Relaxed structures from a DFT study of an O vacancy holding one H in amorphous InGaZnO4 of low density (5.53 g/cm³)

They can include metastable forms and reference structures, such as a clean host or a free molecule. Learned potentials proposed many of the starting structures, and made any amorphous part.

A periodic cell (24 Ga, 1 H, 24 In, 95 O and 24 Zn atoms, charge +1), relaxed in r2SCAN:
168
Lattice="13.1425 0 0 0 13.1425 0 0 0 13.1425" pbc="T T T"
O 3.721 0.103 0.051
Zn 5.388 4.306 0.217
O 11.23 1.056 0.309
Zn 7.684 1.993 0.326
Zn 10.134 7.049 0.373
O 12.01 7.458 0.388
O 5.372 10.746 0.378
O 3.585 5.047 0.643
O 11.356 4.276 0.859
Ga 6.617 12.086 0.893
Ga 8.408 9.654 1.009
In 11.773 9.772 1.027
Ga 2.357 8.259 1.053
O 4.187 7.821 1.165
O 7.05 8.355 1.226
O 2.64 10.083 1.198
O 0.848 12.973 1.213
Zn 2.362 3.573 1.363
In 12.903 5.655 1.391
O 6.238 5.395 1.536
Ga 5.39 9.219 1.488
Ga 12.233 0.252 1.595
O 9.974 8.844 1.601
O 8.03 11.276 1.621
Zn 3.941 0.59 1.904
In 9.538 4.144 1.894
O 9.102 6.186 1.898
Ga 4.519 6.126 1.973
O 11.51 11.732 2.003
O 8.424 2.14 2.23
O 5.908 0.042 2.276
O 3.67 2.427 2.306
Ga 7.271 6.772 2.275
O 1.43 7.176 2.27
In 1.498 11.322 2.349
O 0.942 4.256 2.614
O 0.052 9.635 2.558
O 12.093 1.58 2.927
O 11.965 6.722 3.113
O 5.579 9.874 3.194
O 3.288 12.405 3.287
O 3.669 5.121 3.384
O 5.457 6.991 3.411
In 10.029 7.77 3.383
Ga 0.232 7.994 3.429
In 6.953 1.498 3.593
In 10.201 1.652 3.756
Ga 3.969 3.326 3.837
O 7.976 7.551 3.841
O 10.18 3.889 3.911
In 5.243 11.739 3.917
O 0.549 12.083 4.008
In 11.765 11.3 4.075
Ga 1.621 5.094 4.178
In 13.056 2.767 4.3
O 10.759 9.538 4.356
Zn 6.24 8.576 4.516
O 5.593 2.871 4.569
Zn 11.411 5.398 4.599
Ga 4.167 6.479 4.759
O 10.705 12.976 4.794
O 2.375 3.437 4.853
O 6.092 0.197 4.978
In 2.149 12.921 5.035
O 8.553 1.627 5.071
O 13.113 4.673 5.102
O 2.314 6.499 5.096
O 0.213 8.265 5.239
O 10.334 6.845 5.363
Zn 8.376 6.67 5.606
O 4.503 8.142 5.591
O 0.779 1.344 5.75
O 11.395 2.39 5.822
O 3.456 1.237 5.945
Zn 9.324 3.308 5.891
O 5.264 10.882 5.857
Zn 9.045 12.964 5.903
In 11.465 8.601 6.044
O 7.933 11.487 6.036
Zn 6.239 4.118 6.055
O 5.007 5.534 6.113
Ga 5.255 1.3 6.169
O 8.073 4.841 6.251
O 7.262 8.12 6.33
O 2.466 11.432 6.327
Ga 2.181 2.472 6.431
Zn 1.472 7.457 6.542
In 11.997 0.398 6.559
In 3.677 9.78 6.557
O 12.301 11.392 6.596
Zn 8.1 9.759 6.933
Ga 6.392 11.785 6.999
O 6.186 2.537 7.207
In 5.621 7.182 7.266
O 9.922 9.383 7.369
Zn 0.91 10.872 7.352
Zn 11.752 3.263 7.532
O 1.937 9.128 7.57
O 10.101 13.031 7.61
O 5.46 0.078 7.719
O 9.645 3.251 7.918
O 2.191 3.238 8.022
O 11.977 7.98 7.961
Zn 10.818 11.174 7.987
O 4.668 8.762 8.262
In 8.29 4.892 8.413
O 1.465 6.674 8.356
O 7.024 10.716 8.404
O 12.205 1.453 8.485
O 12.489 4.595 8.576
Ga 6.202 1.456 8.729
O 6.571 6.05 8.708
Ga 10.27 8.068 8.68
Zn 1.297 4.815 8.751
O 9.867 6.239 8.829
In 9.784 1.439 9.004
O 1.238 11.78 9.033
Ga 0.149 7.678 9.164
O 7.73 0.977 9.529
In 2.853 8.685 9.54
Zn 3.086 2.717 9.69
Ga 11.335 5.399 9.726
In 5.814 9.802 9.717
O 11.465 10.631 9.662
O 5.041 2.41 9.856
Ga 0.098 1.258 9.997
In 2.981 12.302 9.973
O 9.523 8.774 10.145
O 1.99 1.178 10.289
O 7.715 4.078 10.346
Zn 5.626 6.587 10.335
O 0.891 8.956 10.25
O 3.957 10.418 10.332
O 12.306 6.783 10.447
O 3.767 7.079 10.396
O 2.238 4.318 10.567
H 4.572 13.133 10.606
In 0.158 10.949 10.697
O 6.577 8.244 10.812
Ga 6.023 3.584 10.87
O 10.494 4.437 11.013
O 9.979 1.483 11.05
O 12.775 2.755 11.067
Ga 10.277 10.271 11.116
Zn 8.271 0.132 11.189
O 12.863 13.071 11.246
Ga 8.285 8.112 11.357
O 9.566 11.935 11.36
O 5.213 5.084 11.51
Ga 8.821 4.761 11.668
Ga 1.004 3.677 11.823
O 2.002 11.652 11.786
In 2.977 5.935 11.914
Zn 11.013 13.053 11.884
Zn 0.114 7.289 12.048
Zn 5.126 0.86 12.105
O 8.799 6.532 12.15
O 11.857 10.29 12.216
In 11.056 2.864 12.369
O 8.92 9.471 12.405
In 1.616 0.482 12.528
O 5.976 2.644 12.541
O 1.933 7.714 12.524
O 6.995 0.23 12.707
O 0.797 5.275 12.7
Zn 3.546 11.135 12.869
O 1.754 2.509 13.016
O 8.833 3.538 13.07

A periodic cell (24 Ga, 1 H, 24 In, 95 O and 24 Zn atoms, charge +1), relaxed in HSE06:
168
Lattice="13.1425 0 0 0 13.1425 0 0 0 13.1425" pbc="T T T"
O 3.717 0.118 0.069
Zn 5.388 4.339 0.193
O 11.238 1.067 0.302
Zn 7.689 2.002 0.343
Zn 10.135 7.055 0.374
O 12.011 7.452 0.395
O 5.371 10.756 0.406
O 3.592 5.077 0.621
O 11.38 4.277 0.841
Ga 6.615 12.092 0.92
Ga 8.415 9.661 1.003
In 11.767 9.784 1.028
Ga 2.354 8.274 1.052
O 4.183 7.852 1.188
O 7.058 8.371 1.238
O 2.61 10.099 1.218
O 0.835 12.971 1.204
Zn 2.369 3.589 1.356
In 12.919 5.664 1.382
O 6.24 5.423 1.514
Ga 5.402 9.23 1.509
Ga 12.227 0.259 1.591
O 9.98 8.859 1.61
O 8.044 11.283 1.605
Zn 3.932 0.603 1.928
In 9.584 4.154 1.884
O 9.11 6.178 1.891
Ga 4.528 6.147 1.96
O 11.5 11.742 1.997
O 5.901 0.039 2.297
O 8.421 2.116 2.253
O 3.682 2.447 2.299
Ga 7.284 6.775 2.263
O 1.416 7.208 2.26
In 1.468 11.332 2.356
O 0.952 4.288 2.599
O 0.031 9.646 2.554
O 12.048 1.569 2.936
O 11.955 6.732 3.1
O 5.599 9.9 3.205
O 3.265 12.414 3.299
O 3.691 5.138 3.36
O 5.47 6.999 3.402
In 10.033 7.789 3.383
Ga 0.22 8.005 3.419
In 6.931 1.495 3.61
In 10.137 1.622 3.707
Ga 3.993 3.353 3.818
O 7.996 7.533 3.829
O 10.229 3.852 3.873
In 5.206 11.742 3.937
O 0.514 12.102 3.993
In 11.737 11.32 4.062
Ga 1.621 5.064 4.181
In 12.947 2.755 4.332
O 10.775 9.545 4.368
O 5.607 2.884 4.543
Zn 6.245 8.567 4.503
Zn 11.419 5.407 4.571
Ga 4.17 6.476 4.746
O 10.689 12.985 4.792
O 2.431 3.457 4.862
O 6.059 0.199 4.979
In 2.108 12.921 5.033
O 8.541 1.615 5.066
O 13.11 4.647 5.084
O 2.317 6.478 5.083
O 0.198 8.243 5.23
O 10.337 6.846 5.349
Zn 8.38 6.644 5.591
O 4.502 8.137 5.578
O 0.76 1.37 5.724
O 11.361 2.395 5.873
Zn 9.339 3.258 5.927
O 5.234 10.897 5.873
Zn 9.04 12.954 5.912
O 3.424 1.203 5.971
In 11.463 8.577 6.04
O 7.917 11.485 6.042
Zn 6.244 4.096 6.057
O 5.037 5.54 6.086
Ga 5.219 1.258 6.195
O 2.433 11.373 6.239
O 8.093 4.813 6.265
O 7.272 8.107 6.314
Ga 2.175 2.48 6.409
Zn 1.474 7.445 6.527
In 3.673 9.76 6.545
In 11.971 0.409 6.574
O 12.313 11.442 6.625
Zn 8.11 9.749 6.926
Ga 6.384 11.761 7.012
O 6.145 2.509 7.205
In 5.636 7.172 7.241
O 9.933 9.379 7.368
Zn 0.929 10.883 7.359
Zn 11.739 3.234 7.612
O 1.953 9.117 7.563
O 10.088 13.042 7.626
O 5.461 0.056 7.734
O 2.187 3.235 8.005
O 9.627 3.235 7.964
O 11.983 7.995 7.96
Zn 10.839 11.176 7.995
O 4.674 8.726 8.241
O 1.458 6.671 8.345
In 8.3 4.904 8.422
O 7.016 10.687 8.402
O 12.22 1.434 8.497
O 12.484 4.602 8.6
Ga 6.188 1.444 8.736
Zn 1.297 4.812 8.742
O 6.576 6.044 8.687
Ga 10.283 8.075 8.683
O 9.873 6.245 8.833
In 9.743 1.424 9.022
O 1.271 11.774 9.045
Ga 0.158 7.682 9.156
O 7.708 0.963 9.549
In 2.857 8.682 9.52
Zn 3.079 2.719 9.676
Ga 11.338 5.415 9.743
In 5.805 9.767 9.692
O 11.482 10.643 9.677
O 5.046 2.411 9.859
Ga 0.109 1.249 10.008
In 2.993 12.296 9.999
O 9.546 8.776 10.151
O 0.906 8.963 10.23
O 1.994 1.177 10.297
Zn 5.621 6.586 10.316
O 3.96 10.413 10.257
O 7.723 4.095 10.352
O 12.311 6.801 10.443
O 3.763 7.093 10.405
O 2.238 4.321 10.566
H 4.572 13.132 10.596
In 0.176 10.947 10.694
O 6.596 8.241 10.789
Ga 6.035 3.581 10.867
O 9.977 1.482 11.05
O 10.503 4.443 11.025
O 12.786 2.743 11.081
Ga 10.299 10.269 11.123
Zn 8.258 0.096 11.204
O 12.875 13.06 11.248
Ga 8.299 8.113 11.348
O 9.577 11.926 11.367
O 5.217 5.078 11.483
Ga 8.831 4.759 11.678
Ga 1.015 3.675 11.822
O 2.02 11.662 11.795
In 2.964 5.947 11.905
Zn 11.019 13.062 11.876
Zn 5.13 0.878 12.139
O 8.81 6.533 12.138
Zn 0.108 7.299 12.055
O 11.876 10.274 12.221
In 11.069 2.863 12.361
O 8.937 9.456 12.409
In 1.619 0.487 12.533
O 5.992 2.66 12.544
O 1.932 7.715 12.53
O 6.993 0.232 12.728
O 0.807 5.274 12.694
Zn 3.536 11.166 12.932
O 1.76 2.507 13.013
O 8.847 3.543 13.088

A periodic cell (24 Ga, 24 In, 96 O and 24 Zn atoms), relaxed in r2SCAN:
168
Lattice="13.1425 0 0 0 13.1425 0 0 0 13.1425" pbc="T T T"
O 3.716 0.113 0.02
Zn 5.396 4.324 0.222
O 11.184 1.076 0.275
Zn 7.671 2.032 0.323
Zn 10.108 7.066 0.402
O 11.982 7.477 0.401
O 5.371 10.764 0.372
O 3.574 5.054 0.647
O 11.315 4.278 0.904
Ga 6.604 12.109 0.916
Ga 2.338 8.267 1.032
Ga 8.387 9.677 1.037
In 11.749 9.787 1.014
O 2.605 10.096 1.122
O 4.169 7.825 1.163
O 7.033 8.367 1.229
O 0.801 12.996 1.172
Zn 2.35 3.593 1.373
In 12.859 5.657 1.429
Ga 5.369 9.233 1.468
Ga 12.186 0.274 1.564
O 6.219 5.411 1.56
O 9.954 8.86 1.619
O 7.985 11.278 1.689
Zn 3.929 0.605 1.865
In 9.492 4.155 1.927
O 9.076 6.205 1.925
Ga 4.495 6.134 1.991
O 11.469 11.752 1.987
O 8.389 2.183 2.249
O 5.881 0.067 2.282
O 3.626 2.424 2.329
Ga 7.241 6.795 2.299
O 1.405 7.205 2.265
In 1.485 11.346 2.292
O 0.026 9.66 2.55
O 0.924 4.265 2.633
O 12.053 1.602 2.91
O 11.94 6.744 3.136
O 5.516 9.869 3.179
O 3.264 12.409 3.244
O 3.655 5.12 3.399
O 5.427 7.003 3.435
In 10 7.789 3.406
Ga 0.211 8.022 3.427
In 6.919 1.532 3.617
In 10.194 1.683 3.81
Ga 3.958 3.32 3.859
O 7.945 7.581 3.858
In 5.218 11.749 3.887
O 10.12 3.927 3.957
O 0.529 12.103 3.958
In 11.751 11.32 4.054
Ga 1.602 5.1 4.2
In 13.041 2.776 4.294
O 10.752 9.554 4.368
Zn 6.182 8.614 4.544
O 5.587 2.907 4.578
Zn 11.378 5.413 4.632
Ga 4.165 6.454 4.795
O 10.69 12.98 4.807
O 2.361 3.456 4.875
O 6.067 0.188 4.968
In 2.128 12.941 4.987
O 8.526 1.632 5.091
O 13.085 4.684 5.103
O 2.302 6.507 5.103
O 0.199 8.285 5.24
O 10.29 6.862 5.385
Zn 8.313 6.661 5.609
O 4.465 8.121 5.637
O 0.763 1.348 5.718
O 11.375 2.391 5.805
O 5.3 10.803 5.792
O 3.433 1.242 5.915
Zn 9.227 3.342 5.9
Zn 9.025 12.969 5.912
O 7.947 11.464 6.01
In 11.452 8.614 6.058
Ga 5.235 1.232 6.226
O 4.997 5.54 6.175
O 2.442 11.415 6.24
Zn 6.118 4.026 6.252
O 7.982 4.851 6.294
O 7.225 8.129 6.341
Ga 2.158 2.465 6.438
Zn 1.469 7.482 6.541
In 11.983 0.418 6.571
In 3.668 9.801 6.554
O 12.294 11.419 6.613
Zn 8.1 9.742 6.934
Ga 6.392 11.742 6.952
O 6.115 2.409 7.306
In 5.583 7.224 7.315
Zn 0.916 10.897 7.336
O 9.921 9.407 7.391
Zn 11.693 3.239 7.558
O 1.935 9.148 7.58
O 5.356 13.086 7.648
O 10.064 13.071 7.63
O 9.601 3.273 7.915
O 2.109 3.237 8.025
O 11.975 8.004 7.973
Zn 10.803 11.216 8
O 1.435 6.679 8.336
O 4.666 8.871 8.292
O 12.262 1.479 8.437
In 8.26 4.941 8.433
O 7.044 10.722 8.391
O 12.429 4.611 8.566
Zn 1.234 4.829 8.724
Ga 10.276 8.102 8.707
O 6.567 6.133 8.755
O 9.849 6.278 8.845
Ga 5.85 1.187 8.993
In 9.557 1.462 8.992
O 1.306 11.791 9.006
Ga 0.163 7.713 9.169
O 7.577 0.977 9.579
In 2.863 8.758 9.575
O 4.959 2.722 9.716
Zn 3.039 2.788 9.713
Ga 11.316 5.434 9.735
O 11.483 10.647 9.653
In 5.803 9.94 9.758
In 3.034 12.372 9.949
Ga 0.086 1.31 9.982
O 9.548 8.8 10.187
O 0.896 9.001 10.245
O 4.876 0.123 10.318
O 1.968 1.233 10.309
O 7.715 4.152 10.361
Zn 5.638 6.691 10.382
O 12.312 6.809 10.443
O 3.761 7.107 10.362
O 3.953 10.435 10.49
O 2.172 4.386 10.582
In 0.175 11.004 10.675
Ga 5.996 3.676 10.831
O 6.572 8.354 10.833
O 9.923 1.546 11.016
O 12.737 2.793 11.068
O 10.486 4.526 11.069
Ga 10.292 10.317 11.116
Zn 8.181 0.11 11.189
O 12.829 13.105 11.201
O 9.551 11.978 11.271
Ga 8.274 8.187 11.388
O 5.238 5.184 11.557
Ga 8.795 4.827 11.695
O 1.986 11.712 11.747
Ga 0.96 3.715 11.841
Zn 10.977 13.123 11.804
In 3.01 5.949 11.896
Zn 5.146 0.878 12.084
Zn 0.098 7.235 12.075
O 8.76 6.597 12.183
O 11.857 10.336 12.213
In 11.011 2.9 12.366
O 8.906 9.555 12.429
In 1.624 0.522 12.509
O 5.973 2.69 12.492
O 1.927 7.694 12.505
O 0.729 5.29 12.743
O 7.028 0.264 12.776
Zn 3.562 11.119 12.758
O 1.721 2.546 13.026
O 8.805 3.588 13.084

A periodic cell (24 Ga, 1 H, 24 In, 95 O and 24 Zn atoms, net moment 1 μB), relaxed in r2SCAN:
168
Lattice="13.1425 0 0 0 13.1425 0 0 0 13.1425" pbc="T T T"
O 3.778 0.039 0.02
Zn 5.461 4.416 0.207
Zn 10.45 6.653 0.233
O 12.169 7.505 0.227
O 11.358 1.296 0.406
Zn 7.744 2.089 0.403
O 5.521 10.849 0.538
O 11.362 4.632 0.569
O 3.664 5.127 0.635
Ga 2.444 8.409 0.904
Ga 8.526 9.71 1.021
In 11.895 9.733 1.031
O 2.614 10.247 0.983
O 4.261 7.947 1.107
Ga 6.773 12.114 1.09
Zn 2.424 3.548 1.172
In 13.127 5.769 1.208
O 7.143 8.413 1.225
O 0.988 13.049 1.194
O 10.077 8.855 1.538
Ga 5.489 9.291 1.529
Ga 12.36 0.341 1.606
O 6.22 5.556 1.587
In 9.698 4.077 1.801
O 9.273 6.152 1.817
O 8.2 11.288 1.774
Zn 3.92 0.495 1.937
Ga 4.481 6.253 2.026
Ga 7.518 6.764 2.027
O 1.521 7.257 2.013
O 11.746 11.75 1.968
O 3.721 2.383 2.139
O 8.372 2.283 2.259
O 5.916 0.038 2.395
O 1 4.263 2.355
In 1.513 11.347 2.355
O 0.193 9.595 2.516
O 12.113 6.741 3.029
O 12.161 1.444 3.079
O 3.63 5.108 3.346
In 10.132 7.752 3.295
O 5.695 9.917 3.265
Ga 0.437 7.933 3.415
O 3.309 12.37 3.402
In 6.91 1.556 3.61
O 5.074 7.223 3.56
Ga 3.995 3.315 3.662
O 10.469 3.874 3.679
O 7.983 7.433 3.722
In 10.271 1.79 4.015
Ga 1.61 4.962 3.961
In 11.783 11.323 4.075
In 5.284 11.742 4.059
O 0.674 11.891 4.178
O 10.702 9.569 4.302
In 13.137 2.616 4.413
O 5.64 3.058 4.372
Zn 6.346 8.484 4.374
Zn 11.492 5.382 4.481
O 1.989 6.608 4.642
O 2.357 3.284 4.67
Ga 3.866 6.606 4.791
O 10.607 12.929 4.781
O 0.024 4.578 4.973
O 6.074 0.246 5.078
O 8.49 1.521 5.075
O 0.195 8.425 5.169
In 2.232 12.822 5.222
O 10.33 6.828 5.253
Zn 8.329 6.59 5.498
O 11.464 2.267 5.821
Zn 8.931 12.753 5.793
O 0.868 1.245 5.855
O 7.719 11.326 5.946
O 3.581 1.217 6.049
Zn 5.96 4.268 5.985
O 3.708 8.08 6.03
In 11.428 8.626 5.982
O 4.934 10.941 6.012
O 4.697 5.626 6.127
O 6.976 8.042 6.199
O 7.885 4.883 6.271
Zn 1.56 7.567 6.334
Ga 5.371 1.295 6.408
Ga 2.27 2.457 6.354
Zn 8.283 2.852 6.435
O 12.035 11.341 6.521
In 11.864 0.336 6.647
Zn 7.938 9.594 6.869
O 6.38 2.664 7.036
In 3.403 9.894 7.01
O 2.359 11.739 6.976
Ga 6.277 11.664 7.054
In 5.268 7.273 7.34
O 9.759 9.333 7.358
Zn 0.545 10.937 7.404
Zn 11.493 3.264 7.481
O 9.874 12.986 7.581
O 1.45 9.261 7.658
O 2.293 3.37 7.85
O 5.568 0.053 7.851
O 11.969 8.196 7.925
O 9.454 3.19 7.963
O 1.468 6.654 8.032
Zn 10.559 11.136 7.975
O 12.429 4.569 8.402
In 8.208 5.042 8.377
O 6.993 10.617 8.425
O 11.936 1.449 8.513
Zn 1.242 4.856 8.546
O 4.493 8.924 8.546
O 6.434 6.139 8.625
O 9.883 6.29 8.75
Ga 10.301 8.117 8.694
Ga 0.415 7.927 8.828
O 0.486 12.284 8.919
In 9.694 1.378 9.058
In 2.568 12.433 9.288
Ga 5.957 0.812 9.474
Zn 3.106 2.769 9.512
Ga 11.445 5.516 9.596
O 5.041 2.431 9.748
O 11.245 10.832 9.706
O 7.727 0.862 9.783
Ga 0.023 1.096 9.868
In 5.885 9.774 9.883
O 1.952 1.222 10.035
O 12.561 6.856 10.17
O 7.698 4.17 10.289
Zn 5.626 6.558 10.339
O 9.697 8.696 10.277
O 0.852 9.099 10.277
O 2.248 4.322 10.373
O 3.742 6.985 10.359
In 2.915 8.83 10.53
In 0.008 11.086 10.664
Ga 6.031 3.556 10.802
O 6.699 8.117 10.783
H 5.314 13.14 10.768
O 12.814 2.71 10.935
O 10.56 4.524 10.866
O 10.032 1.5 11.094
O 4.322 10.213 11.103
Ga 10.244 10.313 11.225
O 2.063 11.696 11.344
Zn 8.401 0.14 11.434
Ga 8.375 8.065 11.419
O 12.88 13.138 11.395
O 5.215 5.039 11.474
Ga 1.091 3.59 11.628
Ga 8.885 4.749 11.568
Zn 0.054 7.766 11.758
O 9.672 11.964 11.814
In 2.955 5.822 11.858
Zn 11.071 0.041 12.083
In 11.162 2.975 12.238
O 8.872 6.479 12.19
O 11.92 10.135 12.172
O 2.031 7.848 12.337
In 1.721 0.411 12.397
Zn 5.278 0.89 12.36
O 8.786 9.575 12.362
O 6.055 2.708 12.533
O 1.006 5.168 12.591
Zn 3.736 11.184 12.7
O 1.956 2.45 12.781
O 7.125 0.293 12.94
O 8.943 3.544 12.988

A periodic cell (24 Ga, 1 H, 24 In, 95 O and 24 Zn atoms, net moment 1 μB), relaxed in HSE06:
168
Lattice="13.1425 0 0 0 13.1425 0 0 0 13.1425" pbc="T T T"
O 3.77 0.048 0.021
Zn 5.462 4.451 0.171
Zn 10.45 6.59 0.216
O 12.145 7.485 0.231
O 11.353 1.292 0.41
Zn 7.708 2.105 0.383
O 5.513 10.844 0.54
O 11.345 4.613 0.583
O 3.665 5.142 0.613
Ga 2.426 8.416 0.94
Ga 8.512 9.716 1.017
In 11.848 9.78 1.038
O 2.614 10.25 1.012
O 4.242 7.956 1.137
Ga 6.75 12.123 1.083
Zn 2.431 3.554 1.165
In 13.119 5.77 1.195
O 7.134 8.425 1.231
O 0.959 13.038 1.204
Ga 5.478 9.295 1.541
Ga 12.34 0.354 1.628
O 6.221 5.573 1.565
O 10.063 8.908 1.586
O 8.186 11.304 1.74
In 9.657 4.07 1.795
O 9.257 6.147 1.801
Zn 3.924 0.496 1.944
Ga 4.489 6.252 2.026
Ga 7.516 6.772 2.018
O 1.5 7.268 2.047
O 11.718 11.771 2
O 3.708 2.379 2.14
O 8.304 2.323 2.229
O 1.019 4.302 2.329
O 5.908 0.04 2.394
In 1.505 11.352 2.358
O 0.177 9.611 2.469
O 12.073 6.75 3.004
O 12.167 1.473 3.092
O 3.651 5.099 3.328
In 10.118 7.765 3.293
O 5.7 9.932 3.267
Ga 0.367 7.964 3.374
O 3.304 12.368 3.418
In 6.916 1.558 3.6
Ga 3.998 3.313 3.65
O 5.089 7.212 3.56
O 10.41 3.868 3.672
O 7.991 7.428 3.71
Ga 1.614 4.959 3.95
In 10.304 1.808 4.066
In 11.778 11.338 4.1
In 5.272 11.745 4.064
O 0.673 11.878 4.176
O 10.751 9.562 4.318
In 0.029 2.59 4.446
O 5.636 3.041 4.363
Zn 11.479 5.363 4.431
Zn 6.351 8.485 4.367
O 2.36 3.277 4.66
O 2.041 6.54 4.705
Ga 3.893 6.591 4.8
O 10.618 12.943 4.798
O 0.01 4.558 4.919
O 6.098 0.238 5.053
O 8.502 1.534 5.06
O 0.196 8.378 5.141
O 10.331 6.823 5.233
In 2.23 12.802 5.23
Zn 8.334 6.59 5.492
O 11.498 2.263 5.844
Zn 8.933 12.767 5.803
O 0.9 1.238 5.857
O 3.6 1.202 6.028
Zn 5.976 4.25 5.972
O 3.751 8.086 6.018
In 11.443 8.572 5.973
O 4.938 10.943 6.012
O 7.734 11.334 5.979
O 4.75 5.636 6.129
O 7.006 8.052 6.191
Ga 2.306 2.446 6.344
O 7.898 4.885 6.291
Zn 1.578 7.55 6.327
Ga 5.388 1.273 6.385
Zn 8.283 2.849 6.447
O 12.062 11.381 6.534
In 11.855 0.338 6.676
Zn 7.962 9.601 6.891
O 6.383 2.645 7.018
In 3.415 9.876 7.013
O 2.38 11.716 6.961
Ga 6.277 11.645 7.063
In 5.309 7.286 7.317
O 9.786 9.321 7.353
Zn 0.572 10.938 7.41
Zn 11.486 3.25 7.526
O 1.455 9.243 7.628
O 9.885 12.987 7.599
O 5.587 0.05 7.835
O 2.312 3.366 7.833
O 11.981 8.184 7.912
O 9.456 3.171 7.977
O 1.465 6.65 8.04
Zn 10.59 11.124 7.973
O 12.436 4.562 8.427
In 8.214 5.062 8.38
O 6.974 10.605 8.441
O 11.943 1.434 8.533
Zn 1.252 4.848 8.53
O 4.52 8.903 8.523
O 6.461 6.181 8.631
O 9.895 6.289 8.748
Ga 10.322 8.116 8.695
Ga 0.429 7.934 8.82
O 0.511 12.256 8.937
In 9.684 1.368 9.07
In 2.568 12.43 9.332
Ga 5.962 0.822 9.449
Zn 3.105 2.769 9.507
Ga 11.454 5.524 9.605
O 5.051 2.436 9.732
O 11.274 10.788 9.703
O 7.727 0.845 9.777
Ga 0.026 1.104 9.892
In 5.859 9.755 9.877
O 1.944 1.224 10.033
O 12.538 6.89 10.166
O 7.702 4.173 10.27
Zn 5.613 6.582 10.333
O 9.669 8.706 10.253
O 0.863 9.11 10.268
O 2.249 4.314 10.385
O 3.728 7.022 10.418
In 2.892 8.844 10.617
H 5.288 0.005 10.732
In 0.01 11.088 10.671
Ga 6.033 3.564 10.782
O 6.685 8.141 10.817
O 10.573 4.529 10.877
O 12.807 2.703 10.963
O 10.025 1.5 11.094
O 4.303 10.239 11.082
Ga 10.255 10.296 11.214
Zn 8.384 0.113 11.431
O 5.218 5.043 11.441
Ga 8.372 8.066 11.413
O 2.045 11.707 11.375
O 12.875 13.132 11.396
Ga 1.091 3.58 11.632
Ga 8.888 4.742 11.55
Zn 0.015 7.796 11.764
O 9.68 11.952 11.765
In 2.929 5.826 11.863
Zn 11.06 0.047 12.081
In 11.149 2.97 12.246
O 8.873 6.473 12.157
O 11.927 10.127 12.18
Zn 5.261 0.901 12.338
In 1.703 0.406 12.424
O 1.996 7.866 12.375
O 8.828 9.548 12.375
O 6.041 2.722 12.509
O 1.001 5.161 12.588
Zn 3.734 11.193 12.715
O 1.939 2.436 12.786
O 7.102 0.292 12.924
O 8.94 3.545 12.971
